Relaxed structures: P213 RhSi(110) on F-43m YPtSb(110)

1 cell of RhSi(110) on 1 of YPtSb(110), with [001] along [1-10]; the film is strained by −0.8% and −0.8% in the plane and +0.9% along its normal. The learned potential PET-MAD placed the film on the substrate, for up to three pairs of terminations. DFT then relaxed up to 6 Å on each side of the interface, with the rest of the substrate held and the rest of the film rigid, and the same atoms of each slab alone.

The interface (10 Pt, 16 Rh, 10 Sb, 16 Si and 10 Y atoms), relaxed in r2SCAN+rVV10:
62
Lattice="4.6425 0 0 0 6.5655 0 0 0 50.4" pbc="T T F"
Sb 2.32 6.561 7.612
Y 2.323 3.272 7.713
Pt 0.002 4.957 7.907
Y 0 0.022 10.036
Pt 2.319 1.679 10.016
Sb 4.642 3.266 10.042
Sb 2.321 0 12.354
Y 2.321 3.283 12.354
Pt 0 4.924 12.354
Y 0 0 14.675
Pt 2.321 1.641 14.675
Sb 0 3.283 14.675
Sb 2.321 0 16.996
Y 2.321 3.283 16.996
Pt 0 4.924 16.996
Y 0 0 19.318
Pt 2.321 1.641 19.318
Sb 0 3.283 19.318
Sb 2.321 0 21.639
Y 2.321 3.283 21.639
Pt 0 4.924 21.639
Y 0 0 23.96
Pt 2.321 1.641 23.96
Sb 0 3.283 23.96
Pt 0.011 4.954 26.247
Sb 2.35 0.009 26.311
Y 2.324 3.282 26.281
Sb 4.618 3.242 28.453
Y 0.054 0.028 28.663
Pt 2.344 1.679 28.709
Si 2.424 5.44 30.252
Rh 0.141 4.624 30.688
Si 1.478 2.578 30.812
Rh 3.741 2.036 31.424
Rh 1.451 0.39 31.772
Si 3.843 6.373 32.32
Rh 2.379 4.343 32.414
Si 0.021 3.682 33.005
Si 2.361 2.038 33.444
Rh 0.057 1.413 34.067
Si 1.495 5.938 34.065
Rh 3.797 5.342 34.695
Rh 1.47 3.693 35.074
Rh 2.38 1.058 35.715
Si 3.823 3.087 35.717
Si 0.039 0.415 36.326
Si 2.357 5.341 36.766
Si 1.501 2.667 37.377
Rh 0.057 4.698 37.377
Rh 3.787 2.072 37.993
Rh 1.465 0.421 38.358
Rh 2.394 4.365 39.02
Si 3.797 6.368 39.025
Si 0.019 3.728 39.646
Si 2.328 2.048 40.063
Rh 0.037 1.363 40.583
Si 1.489 5.904 40.863
Rh 3.763 5.358 41.408
Rh 1.37 3.645 41.605
Si 3.734 3.12 42.218
Rh 2.418 1.12 42.29
Si 0.076 0.51 42.819

The slab of F-43m YPtSb(110) alone (10 Pt, 10 Sb and 10 Y atoms), relaxed in r2SCAN+rVV10:
30
Lattice="4.6425 0 0 0 6.5655 0 0 0 34.56" pbc="T T F"
Sb 2.32 6.561 6.732
Y 2.323 3.272 6.833
Pt 0.002 4.957 7.027
Pt 2.319 1.679 9.137
Y 0 0.022 9.156
Sb 4.642 3.266 9.162
Sb 2.321 0 11.474
Y 2.321 3.283 11.474
Pt 0 4.924 11.474
Y 0 0 13.796
Pt 2.321 1.641 13.796
Sb 0 3.283 13.796
Sb 2.321 0 16.117
Y 2.321 3.283 16.117
Pt 0 4.924 16.117
Y 0 0 18.438
Pt 2.321 1.641 18.438
Sb 0 3.283 18.438
Sb 2.321 0 20.759
Y 2.321 3.283 20.759
Pt 0 4.924 20.759
Y 0 0 23.081
Pt 2.321 1.641 23.081
Sb 0 3.283 23.081
Y 2.321 3.289 25.419
Pt 0 4.983 25.389
Sb 2.321 6.526 25.406
Pt 2.322 1.625 27.502
Y 0.001 6.555 27.707
Sb 0 3.295 27.852

The strained slab of P213 RhSi(110) alone (16 Rh and 16 Si atoms), relaxed in r2SCAN+rVV10:
32
Lattice="4.6425 0 0 0 6.5655 0 0 0 25.6" pbc="T T F"
Si 2.45 5.306 6.502
Si 1.469 2.708 7.035
Rh 0.138 4.732 7.043
Rh 3.739 2.21 7.728
Rh 1.499 0.49 7.922
Si 3.869 6.512 8.459
Rh 2.412 4.478 8.75
Si 0.071 3.783 9.255
Si 2.387 2.102 9.678
Rh 0.117 1.46 10.311
Si 1.521 6.024 10.315
Rh 3.829 5.4 10.976
Rh 1.514 3.75 11.343
Rh 2.429 1.127 11.969
Si 3.872 3.156 11.971
Si 0.088 0.484 12.581
Si 2.405 5.41 13.02
Si 1.55 2.736 13.631
Rh 0.105 4.767 13.632
Rh 3.836 2.141 14.247
Rh 1.513 0.489 14.613
Rh 2.443 4.433 15.275
Si 3.846 6.437 15.279
Si 0.068 3.796 15.9
Si 2.377 2.117 16.317
Rh 0.086 1.431 16.837
Si 1.538 5.973 17.117
Rh 3.812 5.426 17.663
Rh 1.419 3.714 17.859
Rh 2.466 1.189 18.544
Si 3.783 3.189 18.473
Si 0.125 0.579 19.073
